Relaxed crystal structures

HfZr3 (P63/mmc), relaxed in PBEsol:
{"group": "P6_3/mmc", "cell": {"a": 6.36, "c": 5.086}, "sites": [["Hf", "2c", "1/3", "2/3", 0.25], ["Zr", "6h", 0.8328, 0.6656, 0.25]]}
